Relaxed structures from a DFT study of an O vacancy near the interface of Al2O3 on Al0.25Ga0.75N(0001)

They can include metastable forms and reference structures, such as a clean host or a free molecule. Learned potentials proposed many of the starting structures, and made any amorphous part.

A reaction's end (Al71Ga56H5N75O78, charge +1), relaxed in r2SCAN:
285
Lattice="11.4785 0 0 -0.4415 11.47 0 -0.3357 -0.4538 23.5157" pbc="T T T"
N 3.479 0.887 0.011
N 5.565 3.179 0.033
N 2.519 4.006 0.115
N 10.937 4.794 0.127
N 7.827 5.494 0.066
N 0.792 10.087 0.061
N 0.347 1.682 0.2
N 8.714 2.398 0.157
N 4.694 6.291 0.208
N 6.905 8.593 0.183
N 6.524 0.163 0.317
N 1.721 7.081 0.286
N 10.024 7.844 0.342
N 3.932 9.326 0.251
N 9.102 10.923 0.331
Al 5.163 1.457 0.729
Ga 2.171 2.183 0.725
Ga 7.338 3.718 0.696
Ga 10.467 3.003 0.763
Ga 4.309 4.464 0.775
Ga 1.21 5.255 0.817
Ga 9.556 5.999 0.822
Ga 6.525 6.764 0.786
Ga 2.554 10.624 0.765
Ga 10.947 11.338 0.811
Al 8.272 0.719 0.887
Al 3.47 7.573 0.857
Ga 0.342 8.352 0.862
Ga 8.65 9.095 0.91
Al 5.65 9.836 0.862
N 5.162 1.392 2.672
N 2.146 2.169 2.7
N 10.509 2.967 2.713
N 7.389 3.724 2.691
N 4.306 4.489 2.731
N 6.513 6.796 2.74
N 3.388 7.557 2.741
N 5.65 9.889 2.748
N 2.543 10.666 2.725
N 8.233 0.68 2.764
N 1.231 5.301 2.766
N 9.603 6.01 2.772
N 0.385 8.303 2.8
N 8.715 9.088 2.823
N 10.943 11.368 2.753
Al 6.495 0.18 3.34
Al 3.434 0.931 3.339
Ga 5.629 3.192 3.325
Ga 0.36 1.695 3.361
Ga 8.728 2.473 3.358
Ga 2.54 3.974 3.352
Ga 10.943 4.744 3.39
Ga 7.824 5.5 3.365
Ga 4.743 6.281 3.362
Al 1.674 7.042 3.386
Ga 10.062 7.804 3.391
Ga 6.943 8.577 3.411
Ga 3.86 9.361 3.355
Ga 0.801 10.11 3.404
Ga 9.158 10.889 3.398
N 6.52 0.172 5.24
N 3.401 0.892 5.259
N 0.315 1.717 5.323
N 8.785 2.473 5.317
N 5.642 3.213 5.284
N 2.541 3.974 5.306
N 7.813 5.541 5.319
N 4.793 6.31 5.322
N 1.664 7.03 5.285
N 10.038 7.832 5.344
N 3.838 9.379 5.307
N 10.929 4.702 5.351
N 6.991 8.557 5.362
N 0.825 10.117 5.351
N 9.176 10.832 5.35
Ga 8.287 0.674 5.919
Ga 5.177 1.424 5.895
Ga 7.416 3.73 5.915
Ga 4.315 4.502 5.901
Ga 9.609 6.021 5.932
Al 6.532 6.801 5.914
Ga 3.425 7.575 5.931
Al 8.739 9.079 5.937
Ga 5.634 9.861 5.913
Al 2.55 10.625 5.928
Ga -0.085 -0.09 5.965
Ga 2.1 2.192 5.954
Al 10.506 2.954 5.953
Ga 1.222 5.252 5.964
Ga 0.35 8.318 5.953
N 5.171 1.438 7.846
N 4.269 4.49 7.849
N 6.544 6.802 7.802
N 8.771 9.088 7.837
N 2.572 10.597 7.83
N -0.042 -0.062 7.928
N 8.298 0.697 7.877
N 2.07 2.232 7.943
N 10.507 2.9 7.868
N 7.447 3.696 7.869
N 1.256 5.223 7.945
N 9.631 6.005 7.88
N 3.432 7.614 7.892
N 0.362 8.301 7.91
N 5.594 9.865 7.861
Ga 5.638 3.229 8.426
Ga 4.77 6.295 8.415
Ga 6.976 8.613 8.437
Ga 6.516 0.183 8.483
Ga 3.41 0.912 8.494
Al 0.34 1.681 8.536
Al 8.753 2.439 8.451
Al 2.571 3.98 8.509
Ga 10.921 4.713 8.524
Ga 7.85 5.517 8.468
Ga 1.682 7.036 8.549
Ga 10.074 7.784 8.527
Al 3.867 9.374 8.471
Ga 9.207 10.879 8.497
Ga 0.819 10.079 8.553
N 8.777 2.45 10.335
N 4.791 6.274 10.337
N 6.482 0.197 10.441
N 5.62 3.261 10.364
N 7.826 5.529 10.422
N 6.964 8.697 10.375
N 3.877 9.418 10.37
N 9.236 10.883 10.447
N 3.394 0.877 10.466
N 0.321 1.674 10.492
N 2.647 3.999 10.451
N 10.886 4.679 10.504
N 10.088 7.745 10.487
N 0.87 10.021 10.531
N 1.708 7.004 10.551
Ga 7.42 3.707 10.906
Ga 5.155 1.499 10.996
Ga 2.115 2.207 11.011
Al 10.45 2.905 11.02
Al 4.414 4.554 10.973
Ga 1.215 5.196 11.028
Ga 6.528 6.868 10.957
Ga 3.523 7.603 10.963
Ga 8.776 9.109 10.995
Al 5.621 9.909 10.978
Ga 8.289 0.672 11.061
Al 2.576 10.594 11.115
Ga -0.038 -0.191 11.177
Ga 9.551 5.993 11.18
Ga 0.36 8.229 11.221
H 8.291 0.667 12.595
O 4.837 4.749 12.728
O 6.671 7.373 12.721
O 4.015 7.539 12.736
O 5.408 9.948 12.729
O 4.804 2.002 12.823
O 7.381 3.374 12.75
O 9.141 9.003 12.828
O 10.396 2.876 12.854
O 0.914 4.952 12.885
O 2.637 10.811 12.916
O 1.942 2.349 12.962
O 9.005 6.11 13.022
O -0.2 10.756 12.998
O 0.254 7.836 13.166
Al 8.22 7.702 13.54
Al 0.543 3.324 13.56
Al 5.743 3.369 13.612
Al 4.158 6.078 13.707
Al 5.408 8.341 13.687
Al 8.769 2.841 13.771
Al 4.218 10.734 13.819
Al 10.645 9.238 13.947
Al 3.408 2.12 13.952
Al 0.828 6.345 14.046
Al 1.621 -0.262 14.19
H 10.848 5.373 14.524
O 2.599 6.119 14.482
O 8.697 1.267 14.627
O 5.538 0.425 14.827
O 4.202 3.478 14.832
Al 9.226 5.721 14.796
O 7.016 8.594 14.753
O 5.192 6.796 14.902
O 4.294 9.315 14.864
O 3.092 0.715 15.018
O 0.451 0.883 15.026
O 9.563 7.57 15.004
O 6.751 2.913 15.078
O 9.087 3.961 15.078
O 0.77 9.717 15.134
O 9.525 10.206 15.152
Al 10.189 0.472 15.252
O 0.683 3.434 15.297
Al 7.052 1.081 15.446
O 7.541 5.836 15.631
Al 8.029 9.579 15.852
O 0.727 6.246 15.994
Al 6.541 7.272 16.024
Al 7.467 4.12 16.23
Al -0.222 4.726 16.231
Al 2.453 6.374 16.224
Al 4.499 0.772 16.368
O 7.267 11.028 16.421
Al 0.549 1.98 16.554
Al 4.314 3.861 16.569
Al 4.043 9.045 16.551
O 2.522 8.09 16.689
O 10.312 1.354 16.758
Al 1.008 9.131 16.757
O 9.848 5.719 16.851
Al 9.633 7.49 16.9
O 6.145 1.358 17.043
O 7.991 8.205 16.993
O 3.792 2.28 17.151
O 5.891 4.396 17.238
O 3.166 5.114 17.216
O 5.315 7.957 17.218
O 10.844 8.73 17.305
O 3.944 10.67 17.297
O -0.12 3.494 17.538
O 8.507 3.738 17.673
Al 7.144 0.3 17.947
O 1.487 1.328 17.968
Al 9.587 2.393 17.962
O 1.563 9.808 18.348
O 8.48 1.119 18.648
Al 9.063 5.27 18.595
Al 3.293 2.25 18.851
O 9.683 7.128 18.875
Al 5.05 7.58 18.937
Al 10.266 9.221 18.967
Al 1.514 -0.072 19.081
Al 5.859 4.544 19.07
O 5.886 10.705 19.093
O -0.644 10.933 19.149
O 2.108 3.602 19.212
Al 2.874 5.247 19.211
O 4.598 5.912 19.241
O 1.581 6.561 19.191
O 3.715 8.719 19.236
O 8.669 10.029 19.194
Al 4.066 10.565 19.221
Al 0.277 3.39 19.339
O 3.38 0.527 19.462
O 10.559 2.082 19.452
O 4.793 3.173 19.545
O 10.625 4.861 19.5
Al 1.914 8.368 19.5
Al 9.841 0.4 19.564
O 7.5 5.128 19.574
Al -0.244 6.597 19.736
Al 7.098 9.597 19.717
O 6.479 8.005 19.797
O 0.095 8.437 19.955
O 1.565 -0.358 21.006
O 2.989 5.09 21.149
O 6.705 1.995 21.22
O 0.528 3.542 21.212
O 3.95 10.517 21.18
O 9.289 0.532 21.285
O 2.029 8.549 21.323
O 3.376 2.212 21.414
Al 5.216 2.845 21.44
O 5.756 4.689 21.405
O 8.916 3.77 21.469
Al 7.563 5.047 21.529
O 10.792 6.294 21.48
O 7.222 9.674 21.487
Al 3.156 0.375 21.553
O 7.997 6.841 21.604
O 4.8 7.552 21.58
O 10 9.196 21.622
Al 0.458 9.509 21.633
Al 2.221 3.576 21.75
Al 10.571 4.463 21.739
Al 8.32 2.039 21.781
Al 6.603 7.991 21.757
Al 4.431 5.816 21.864
Al 3.643 8.91 21.904
Al 9.597 7.466 22.039
Al 8.729 10.398 22.03
H 0.002 1.205 22.694
H 6.221 -0.309 22.806
H 1.354 6.649 22.781

A reaction's end (Al71Ga56H5N75O78, charge +1), relaxed in r2SCAN:
285
Lattice="11.4785 0 0 -0.4415 11.47 0 -0.3357 -0.4538 23.5157" pbc="T T T"
N 3.485 0.887 0.013
N 5.572 3.18 0.029
N 8.719 2.397 0.15
N 2.524 4.002 0.126
N 10.946 4.788 0.145
N 7.838 5.494 0.067
N 0.796 10.089 0.065
N 0.35 1.681 0.201
N 4.705 6.292 0.198
N 6.913 8.598 0.184
N 6.529 0.165 0.317
N 1.728 7.08 0.287
N 10.029 7.846 0.345
N 3.943 9.33 0.262
N 9.107 10.923 0.33
Al 5.168 1.458 0.729
Ga 2.175 2.179 0.73
Ga 7.345 3.717 0.692
Ga 10.468 2.997 0.768
Ga 4.318 4.466 0.772
Ga 1.219 5.254 0.826
Ga 9.562 6 0.828
Ga 6.533 6.766 0.783
Ga 2.559 10.625 0.768
Ga 10.95 11.338 0.813
Al 8.276 0.719 0.885
Al 3.48 7.573 0.854
Ga 0.348 8.351 0.863
Ga 8.655 9.097 0.911
Al 5.659 9.838 0.869
N 5.163 1.393 2.672
N 2.146 2.167 2.703
N 10.507 2.964 2.715
N 7.389 3.724 2.687
N 4.308 4.489 2.728
N 6.514 6.796 2.737
N 3.39 7.556 2.738
N 2.544 10.667 2.726
N 8.232 0.681 2.762
N 1.233 5.301 2.771
N 9.603 6.011 2.775
N 0.387 8.303 2.8
N 8.715 9.09 2.824
N 5.652 9.89 2.752
N 10.942 11.368 2.754
Al 6.494 0.182 3.342
Al 3.436 0.93 3.341
Ga 5.63 3.192 3.324
Ga 0.359 1.694 3.362
Ga 8.725 2.472 3.359
Ga 2.542 3.972 3.351
Ga 10.942 4.742 3.389
Ga 7.821 5.5 3.364
Ga 4.744 6.281 3.359
Al 1.676 7.043 3.385
Ga 10.061 7.806 3.39
Ga 6.943 8.577 3.412
Ga 3.861 9.36 3.354
Ga 0.801 10.112 3.403
Ga 9.156 10.89 3.398
N 6.514 0.173 5.241
N 3.4 0.892 5.259
N 0.309 1.717 5.321
N 8.777 2.472 5.316
N 5.638 3.212 5.282
N 2.538 3.972 5.304
N 10.922 4.7 5.348
N 7.804 5.541 5.316
N 4.787 6.309 5.318
N 1.659 7.03 5.282
N 10.03 7.835 5.341
N 3.832 9.379 5.305
N 0.82 10.12 5.349
N 9.168 10.834 5.349
N 6.984 8.556 5.361
Ga 8.28 0.674 5.921
Ga 5.173 1.426 5.899
Al 10.499 2.952 5.95
Ga 7.41 3.729 5.917
Ga 4.313 4.502 5.898
Ga 9.601 6.022 5.923
Al 6.523 6.801 5.913
Ga 3.42 7.574 5.925
Ga 0.344 8.32 5.945
Al 8.729 9.081 5.934
Ga 5.627 9.861 5.913
Al 2.546 10.626 5.926
Ga 11.385 -0.089 5.964
Ga 2.095 2.188 5.95
Ga 1.217 5.25 5.956
N 4.263 4.489 7.844
N 6.527 6.802 7.802
N 8.75 9.093 7.832
N 2.565 10.598 7.828
N -0.057 -0.06 7.925
N 8.283 0.697 7.879
N 5.164 1.442 7.851
N 2.06 2.225 7.936
N 10.494 2.895 7.863
N 7.438 3.696 7.872
N 1.245 5.218 7.934
N 9.616 6.009 7.867
N 3.421 7.612 7.883
N 0.349 8.306 7.897
N 5.58 9.865 7.862
Ga 5.629 3.233 8.435
Ga 4.753 6.293 8.418
Ga 6.959 8.612 8.44
Ga 6.503 0.181 8.489
Ga 3.404 0.911 8.496
Al 0.33 1.681 8.535
Al 8.742 2.437 8.456
Al 2.564 3.972 8.492
Ga 10.903 4.712 8.502
Ga 7.838 5.521 8.462
Ga 1.669 7.036 8.529
Ga 10.057 7.791 8.508
Al 3.853 9.368 8.471
Ga 0.808 10.084 8.541
Ga 9.191 10.882 8.497
N 8.762 2.446 10.343
N 4.762 6.272 10.342
N 6.463 0.187 10.448
N 5.611 3.271 10.377
N 2.637 3.986 10.422
N 7.812 5.538 10.416
N 6.935 8.688 10.38
N 3.854 9.402 10.37
N 9.213 10.884 10.447
N 3.392 0.875 10.469
N 0.31 1.677 10.493
N 10.857 4.68 10.474
N 1.68 7 10.52
N 10.063 7.761 10.459
N 0.854 10.033 10.513
Ga 7.417 3.716 10.906
Ga 5.151 1.503 11.004
Ga 2.109 2.202 11.01
Al 10.438 2.909 11.024
Al 4.383 4.554 10.984
Ga 1.198 5.181 10.958
Ga 6.499 6.86 10.952
Ga 3.484 7.59 10.971
Ga 8.745 9.108 10.988
Al 5.593 9.899 10.986
Ga 8.27 0.669 11.074
Ga 9.543 6.01 11.146
Al 2.56 10.591 11.107
Ga -0.059 -0.192 11.17
Ga 0.338 8.244 11.18
H 8.237 0.654 12.608
O 6.587 7.313 12.735
O 5.343 9.902 12.734
O 4.84 2.017 12.832
O 7.401 3.453 12.761
O 4.722 4.749 12.755
O 0.931 4.89 12.798
O 3.878 7.495 12.776
O 9.042 8.989 12.822
O 10.401 2.88 12.855
O 2.609 10.797 12.906
O 1.973 2.332 12.966
O 9.047 6.142 13.007
O -0.244 10.737 12.989
O 0.193 7.858 13.081
Al 8.136 7.668 13.54
Al 0.563 3.297 13.561
Al 5.757 3.415 13.618
Al 5.31 8.291 13.686
Al 8.784 2.914 13.812
Al 3.965 6.039 13.762
Al 4.186 10.735 13.84
Al 0.611 6.269 13.904
Al 10.565 9.212 13.921
Al 3.441 2.111 13.958
Al 1.163 11.178 14.16
O 8.729 1.314 14.624
O 2.366 6.094 14.59
O 5.573 0.424 14.811
Al 9.457 5.819 14.75
O 6.933 8.557 14.754
O 4.266 3.453 14.862
O 5.069 6.734 14.93
O 4.241 9.302 14.877
O 3.134 0.677 14.996
O 0.459 0.862 15.006
O 9.531 7.672 15.001
O 6.869 2.976 15.064
O 9.291 4.037 15.096
O 0.758 9.716 15.136
O 9.48 10.208 15.126
Al 10.192 0.459 15.231
O 0.736 3.386 15.303
Al 7.082 1.105 15.43
O 7.585 5.872 15.56
Al 7.973 9.576 15.813
Al 6.484 7.226 16.002
Al 7.542 4.193 16.236
Al -0.309 4.622 16.169
Al 2.493 6.314 16.324
Al 4.526 0.759 16.358
O 7.262 11.043 16.399
Al 0.549 1.93 16.549
Al 4.414 3.83 16.602
Al 4.009 9.025 16.567
O 2.468 8.058 16.701
O 10.324 1.26 16.773
Al 1.013 9.189 16.767
O 0.877 5.85 16.866
O 9.844 5.798 16.882
Al 9.549 7.543 16.905
O 6.166 1.385 17.018
O 7.933 8.239 17.002
O 3.818 2.26 17.146
H 0.345 6.554 17.24
O 5.281 7.923 17.214
O 5.978 4.416 17.256
O 3.334 5.103 17.255
O -0.593 8.657 17.319
O 3.955 10.663 17.293
O -0.217 3.401 17.513
O 8.56 3.753 17.662
Al 7.159 0.321 17.931
Al 9.634 2.382 17.947
O 1.507 1.313 17.964
O 1.582 9.817 18.359
O 8.494 1.13 18.643
Al 9.098 5.286 18.607
Al 3.28 2.247 18.83
O 9.699 7.176 18.943
Al 5.063 7.586 18.948
Al 10.267 9.177 19.007
Al 1.517 -0.073 19.098
Al 5.892 4.556 19.095
O 5.899 10.727 19.08
O -0.633 10.903 19.15
O 2.098 3.607 19.173
Al 2.916 5.229 19.239
O 3.735 8.736 19.233
O 8.679 10.028 19.191
Al 4.083 10.58 19.222
Al 0.276 3.391 19.32
O 4.635 5.925 19.301
O 1.648 6.578 19.305
O 3.39 0.533 19.468
O 10.581 2.063 19.47
O 4.784 3.195 19.529
O 10.672 4.885 19.471
Al 1.947 8.38 19.533
Al 9.852 0.387 19.552
O 7.54 5.131 19.585
Al 7.104 9.614 19.714
Al -0.202 6.599 19.791
O 6.495 8.019 19.794
O 0.132 8.442 19.986
O 1.572 -0.345 21.013
O 6.714 2.006 21.207
O 0.542 3.548 21.21
O 3.02 5.055 21.161
O 3.975 10.531 21.184
O 9.293 0.527 21.278
O 2.056 8.583 21.349
O 3.387 2.213 21.416
Al 5.221 2.849 21.435
O 5.783 4.685 21.399
O 8.94 3.768 21.472
Al 7.586 5.048 21.536
O 10.796 6.278 21.507
O 7.223 9.684 21.486
Al 3.169 0.38 21.554
O 8.002 6.846 21.611
O 4.814 7.564 21.584
O 10.003 9.194 21.615
Al 0.473 9.52 21.643
Al 8.331 2.036 21.77
Al 2.228 3.566 21.767
Al 10.59 4.449 21.77
Al 4.454 5.818 21.849
Al 6.614 8.001 21.756
Al 3.67 8.928 21.921
Al 9.601 7.466 22.042
Al 8.735 10.399 22.029
H 0.006 1.205 22.695
H 6.224 -0.31 22.807
H 1.36 6.645 22.782

A reaction's end (Al71Ga56H5N75O78, charge +1), relaxed in HSE06:
285
Lattice="11.4785 0 0 -0.4415 11.47 0 -0.3357 -0.4538 23.5157" pbc="T T T"
N 3.479 0.887 0.013
N 5.564 3.181 0.039
N 2.519 4.005 0.115
N 10.939 4.793 0.132
N 7.827 5.494 0.072
N 0.793 10.088 0.066
N 0.348 1.683 0.21
N 8.715 2.399 0.164
N 4.694 6.292 0.212
N 6.905 8.594 0.187
N 6.524 0.164 0.324
N 1.721 7.082 0.293
N 10.024 7.845 0.343
N 3.93 9.327 0.251
N 9.104 10.923 0.332
Al 5.162 1.458 0.732
Ga 2.173 2.183 0.728
Ga 7.337 3.717 0.699
Ga 10.468 3.002 0.769
Ga 4.307 4.465 0.777
Ga 1.213 5.256 0.819
Ga 9.557 5.999 0.823
Ga 6.524 6.765 0.788
Ga 2.555 10.625 0.767
Ga 10.947 11.339 0.816
Al 8.272 0.718 0.891
Al 3.471 7.575 0.861
Ga 0.343 8.352 0.865
Ga 8.65 9.097 0.91
Al 5.649 9.835 0.865
N 5.161 1.394 2.675
N 2.146 2.17 2.704
N 10.509 2.968 2.719
N 7.388 3.725 2.694
N 4.306 4.489 2.733
N 6.513 6.797 2.742
N 3.389 7.559 2.745
N 2.543 10.667 2.726
N 8.234 0.68 2.767
N 1.232 5.3 2.769
N 9.603 6.011 2.773
N 0.385 8.305 2.804
N 8.716 9.088 2.824
N 5.649 9.887 2.751
N 10.942 11.368 2.758
Al 6.494 0.18 3.339
Al 3.434 0.93 3.341
Ga 5.629 3.193 3.326
Ga 0.36 1.695 3.363
Ga 8.727 2.474 3.36
Ga 2.541 3.974 3.355
Ga 10.943 4.745 3.392
Ga 7.823 5.502 3.365
Ga 4.744 6.282 3.363
Al 1.674 7.043 3.387
Ga 10.061 7.804 3.393
Ga 6.944 8.577 3.412
Ga 3.859 9.364 3.356
Ga 0.802 10.112 3.406
Ga 9.158 10.887 3.399
N 6.521 0.173 5.24
N 3.401 0.894 5.261
N 0.315 1.717 5.324
N 8.784 2.473 5.318
N 5.641 3.214 5.285
N 2.542 3.975 5.308
N 7.813 5.542 5.319
N 4.792 6.311 5.323
N 1.664 7.03 5.287
N 10.039 7.832 5.345
N 3.838 9.38 5.308
N 10.928 4.704 5.353
N 6.991 8.558 5.362
N 0.825 10.118 5.352
N 9.176 10.833 5.352
Ga 8.288 0.674 5.918
Ga 5.177 1.425 5.894
Ga 7.415 3.731 5.915
Ga 4.316 4.503 5.901
Ga 9.607 6.022 5.934
Al 6.532 6.802 5.914
Ga 3.425 7.577 5.93
Al 8.74 9.079 5.937
Ga 5.633 9.863 5.911
Al 2.55 10.626 5.927
Ga -0.085 -0.088 5.967
Ga 2.099 2.193 5.954
Al 10.506 2.955 5.952
Ga 1.223 5.251 5.964
Ga 0.35 8.319 5.953
N 5.17 1.44 7.845
N 4.269 4.491 7.849
N 6.543 6.803 7.803
N 8.77 9.091 7.838
N 2.571 10.599 7.83
N -0.042 -0.06 7.929
N 8.297 0.698 7.876
N 2.07 2.233 7.943
N 10.508 2.902 7.867
N 7.445 3.698 7.868
N 1.256 5.225 7.945
N 9.631 6.006 7.88
N 3.432 7.614 7.891
N 0.362 8.303 7.909
N 5.595 9.868 7.859
Al 8.753 2.442 8.446
Ga 5.636 3.23 8.425
Ga 4.77 6.295 8.415
Ga 6.974 8.615 8.434
Ga 6.514 0.185 8.483
Ga 3.41 0.913 8.492
Al 0.339 1.683 8.536
Al 2.57 3.981 8.508
Ga 10.922 4.714 8.523
Ga 7.851 5.519 8.467
Ga 1.683 7.037 8.548
Ga 10.074 7.785 8.524
Al 3.867 9.376 8.467
Ga 9.207 10.883 8.495
Ga 0.821 10.08 8.552
N 8.776 2.457 10.328
N 4.792 6.275 10.336
N 6.482 0.199 10.44
N 5.619 3.261 10.362
N 2.645 4 10.45
N 7.825 5.531 10.421
N 6.964 8.7 10.37
N 3.875 9.419 10.365
N 9.237 10.885 10.446
N 3.393 0.88 10.464
N 0.321 1.676 10.493
N 10.886 4.684 10.502
N 1.708 7.005 10.548
N 10.087 7.748 10.484
N 0.87 10.021 10.529
Ga 7.418 3.71 10.905
Ga 8.292 0.679 11.049
Ga 5.153 1.5 10.994
Ga 2.115 2.21 11.011
Al 10.45 2.91 11.014
Al 4.414 4.555 10.971
Ga 1.215 5.198 11.025
Ga 6.528 6.872 10.956
Ga 3.523 7.603 10.959
Ga 8.775 9.11 10.993
Al 5.619 9.911 10.974
Al 2.576 10.597 11.111
Ga -0.037 -0.19 11.174
Ga 9.548 5.997 11.178
Ga 0.36 8.229 11.217
H 8.3 0.7 12.589
O 7.376 3.373 12.747
O 4.831 4.746 12.731
O 6.675 7.385 12.716
O 4.02 7.539 12.729
O 5.398 9.95 12.725
O 4.802 2 12.819
O 10.394 2.881 12.848
O 9.147 9.001 12.825
O 0.917 4.955 12.883
O 2.635 10.814 12.912
O 1.944 2.356 12.964
O 9.002 6.117 13.021
O -0.194 10.757 12.996
O 0.255 7.835 13.163
Al 8.222 7.705 13.539
Al 0.539 3.329 13.556
Al 5.74 3.362 13.611
Al 4.164 6.084 13.704
Al 5.409 8.345 13.682
Al 8.763 2.841 13.768
Al 4.211 10.735 13.82
Al 3.411 2.112 13.95
Al 10.65 9.241 13.941
Al 0.832 6.345 14.045
Al 1.62 -0.268 14.191
H 10.842 5.367 14.512
O 2.606 6.126 14.479
O 8.702 1.268 14.625
O 7.02 8.596 14.748
O 5.541 0.423 14.823
O 4.207 3.463 14.835
Al 9.22 5.726 14.797
O 5.197 6.806 14.893
O 4.294 9.316 14.863
O 3.099 0.703 15.011
O 0.455 0.872 15.037
O 9.556 7.571 15.006
O 6.756 2.91 15.074
O 9.08 3.966 15.072
O 0.768 9.711 15.133
O 9.531 10.207 15.144
Al 10.192 0.471 15.252
O 0.664 3.423 15.293
Al 7.056 1.077 15.44
O 7.537 5.838 15.638
Al 8.039 9.574 15.842
O 0.73 6.227 15.98
Al 6.543 7.279 16.017
Al 7.471 4.119 16.227
Al -0.232 4.717 16.222
Al 2.453 6.364 16.221
Al 4.508 0.764 16.365
O 7.28 11.025 16.41
Al 4.041 9.039 16.548
Al 0.544 1.976 16.557
Al 4.32 3.849 16.573
O 2.518 8.082 16.684
O 10.313 1.351 16.757
O 9.847 5.715 16.843
Al 1.005 9.123 16.754
Al 9.627 7.485 16.902
O 6.154 1.344 17.035
O 7.99 8.209 16.988
O 3.801 2.269 17.155
O 5.895 4.384 17.241
O 3.173 5.108 17.212
O 5.313 7.952 17.216
O 10.841 8.724 17.305
O 3.947 10.663 17.295
O -0.121 3.49 17.535
O 8.513 3.736 17.669
Al 7.153 0.287 17.936
O 1.486 1.332 17.977
Al 9.591 2.39 17.96
O 1.555 9.802 18.345
O 8.486 1.11 18.64
Al 9.066 5.262 18.595
Al 3.29 2.248 18.852
O 9.682 7.114 18.867
Al 5.048 7.582 18.937
Al 10.274 9.226 18.965
Al 1.517 -0.075 19.082
Al 5.86 4.542 19.07
O 5.891 10.701 19.086
O 2.109 3.602 19.216
Al 2.879 5.244 19.216
O 4.6 5.913 19.24
O 1.583 6.56 19.197
O 3.711 8.719 19.235
O 8.675 10.024 19.206
Al 4.067 10.562 19.217
O -0.643 10.936 19.152
Al 0.277 3.389 19.337
O 3.379 0.523 19.461
O 10.556 2.084 19.451
O 4.789 3.178 19.549
O 10.629 4.858 19.495
Al 1.91 8.367 19.501
Al 9.841 0.401 19.566
O 7.502 5.118 19.577
Al -0.247 6.592 19.734
Al 7.101 9.597 19.722
O 6.47 8.011 19.804
O 0.09 8.432 19.955
O 1.568 -0.361 21.006
O 6.707 2.01 21.231
O 0.529 3.546 21.212
O 2.995 5.086 21.151
O 3.949 10.515 21.177
O 9.284 0.533 21.287
O 2.025 8.551 21.322
O 3.378 2.208 21.415
Al 5.214 2.851 21.446
O 5.756 4.692 21.412
O 8.919 3.771 21.48
Al 7.563 5.044 21.533
O 10.782 6.29 21.476
O 7.225 9.671 21.49
Al 3.157 0.371 21.553
O 7.993 6.841 21.608
O 4.797 7.553 21.585
O 10.005 9.195 21.629
Al 0.459 9.511 21.637
Al 2.223 3.574 21.747
Al 10.572 4.462 21.745
Al 8.319 2.042 21.79
Al 6.601 7.992 21.761
Al 4.432 5.817 21.868
Al 3.64 8.91 21.903
Al 9.595 7.465 22.04
Al 8.732 10.398 22.03
H 0.001 1.207 22.706
H 6.221 -0.311 22.816
H 1.358 6.652 22.79
